Relaxed surfaces of YPtAs (P-6m2)

Miller indices refer to the conventional cell with roughly a = 4.2 Å, c = 3.9 Å. A slab's termination, or an adsorbate's site, needn't be the most stable one. Unless it was free, the lattice is the bulk crystal's, which may come from another functional.

A (11-22) slab with H added as an adsorbate (5 As, 1 H, 5 Pt and 5 Y atoms), relaxed in RPBE with the first 9 atoms held:
16
Lattice="5.8322 0 0 0 7.4634 0 0 0 21.1077" pbc="T T F"
As 3.076 6.071 6.165
Pt 2.857 1.023 6.729
Y 5.745 7.36 6.684
As 1.137 2.598 7.584
Pt 1.42 5.062 7.799
Y 4.151 3.775 7.958
Y 2.649 0 9.304
Pt 5.565 1.244 9.304
As 5.565 6.219 9.304
Y 1.14 3.771 10.711
Pt 3.971 4.96 10.756
As 4.013 2.496 10.893
Y 5.249 0.011 11.961
Pt 2.071 1.184 12.065
As 2.401 6.205 12.28
H 1.29 2.533 12.66

A (11-22) slab with H added as an adsorbate (5 As, 1 H, 5 Pt and 5 Y atoms), relaxed in RPBE with the first 9 atoms held:
16
Lattice="5.8322 0 0 0 7.4634 0 0 0 21.1077" pbc="T T F"
As 3.076 6.071 6.165
Pt 2.857 1.023 6.729
Y 5.745 7.36 6.684
As 1.137 2.598 7.584
Pt 1.42 5.062 7.799
Y 4.151 3.775 7.958
Y 2.649 0 9.304
Pt 5.565 1.244 9.304
As 5.565 6.219 9.304
Y 1.096 3.677 10.588
Pt 3.883 5.065 10.794
As 4.042 2.584 11.035
Pt 2.371 0.966 11.915
Y 5.281 7.425 11.898
As 2.066 5.993 12.411
H 2.624 5.713 13.824

A (11-22) slab (5 As, 5 Pt and 5 Y atoms), relaxed in RPBE with the first 9 atoms held:
15
Lattice="5.8322 0 0 0 7.4634 0 0 0 21.1077" pbc="T T F"
As 3.076 6.071 6.165
Pt 2.857 1.023 6.729
Y 5.745 7.36 6.684
As 1.137 2.598 7.584
Pt 1.42 5.062 7.799
Y 4.151 3.775 7.958
Y 2.649 0 9.304
Pt 5.565 1.244 9.304
As 5.565 6.219 9.304
Y 1.145 3.77 10.651
Pt 3.875 5.059 10.803
As 4.163 2.596 11.03
Pt 2.434 1.027 11.876
Y 5.379 7.359 11.923
As 2.222 6.074 12.439
